Relaxed structures: R-3m Bi(01-12) on C2/c BiVO4(11-1)

3 cells of Bi(01-12) on 2 of BiVO4(11-1), with [20-2-1] along [1-10]; the film is strained by +3.6% and −3.9% in the plane and +0.4% along its normal. The learned potential PET-MAD placed the film on the substrate, for up to three pairs of terminations. DFT then relaxed up to 6 Å on each side of the interface, with the rest of the substrate held and the rest of the film rigid, and the same atoms of each slab alone.

The strained slab of R-3m Bi(01-12) alone (Bi24), relaxed in r2SCAN+rVV10:
24
Lattice="2.558 6.3216 0 -7.6774 6.3216 0 0 0 23.04" pbc="T T F"
Bi -1.29 2.618 6.647
Bi -2.995 6.832 6.646
Bi -4.703 11.045 6.647
Bi -4.061 4.049 6.873
Bi 0.204 6.156 6.873
Bi -5.767 8.262 6.874
Bi -1.083 2.982 9.731
Bi -2.79 7.197 9.73
Bi -4.496 11.411 9.73
Bi -4.256 3.696 9.931
Bi 0.007 5.803 9.932
Bi -5.964 7.91 9.931
Bi -1.205 2.867 13.191
Bi -2.912 7.081 13.191
Bi -4.618 11.296 13.191
Bi -3.974 4.223 13.285
Bi 0.291 6.33 13.285
Bi -5.68 8.437 13.285
Bi -1.016 3.148 16.243
Bi -2.723 7.362 16.243
Bi -4.429 11.576 16.243
Bi -4.241 3.846 16.384
Bi 0.023 5.954 16.384
Bi -5.948 8.061 16.384
